Relaxed structures: AgSbF6

In AgSbF6, a fraction x of the F atoms was replaced by H. Every composition used one cell of 8 atoms with 6 of these sites, and the atoms and the lattice relaxed.

AgSbF6 (Fm-3m), unstable to distortion according to a learned potential, relaxed in PBEsol (GPAW):
{"group": "Fm-3m", "cell": {"a": 8.596}, "sites": [["Ag", "4a", 0, 0, 0], ["F", "24e", 0, 0, 0.2782], ["Sb", "4b", 0, 0, 0.5]]}

AgSbHF5 (I4mm), relaxed in PBEsol (GPAW):
{"group": "I4mm", "cell": {"a": 6.055, "c": 7.793}, "sites": [["Ag", "2a", 0, 0, 0.0313], ["F", "2a", 0, 0, 0.7307], ["F", "8c", 0.2266, 0.2266, 0.4986], ["H", "2a", 0, 0, 0.2579], ["Sb", "2a", 0, 0, 0.4859]]}

AgSbH4F2 (I4/mmm), relaxed in PBEsol (GPAW):
{"group": "I4/mmm", "cell": {"a": 5.141, "c": 8.906}, "sites": [["Ag", "2a", 0, 0, 0], ["F", "4e", 0, 0, 0.275], ["H", "8h", 0.2463, 0.2463, 0], ["Sb", "2b", 0, 0, 0.5]]}

AgSbH5F (I4mm), relaxed in PBEsol (GPAW):
{"group": "I4mm", "cell": {"a": 5.157, "c": 8.099}, "sites": [["Ag", "2a", 0, 0, 0.9787], ["F", "2a", 0, 0, 0.2684], ["H", "2a", 0, 0, 0.7528], ["H", "8c", 0.2485, 0.2485, 0.9947], ["Sb", "2a", 0, 0, 0.5213]]}

AgSbH6 (Fm-3m), relaxed in PBEsol (GPAW):
{"group": "Fm-3m", "cell": {"a": 7.413}, "sites": [["Ag", "4a", 0, 0, 0], ["H", "24e", 0, 0, 0.2435], ["Sb", "4b", 0, 0, 0.5]]}
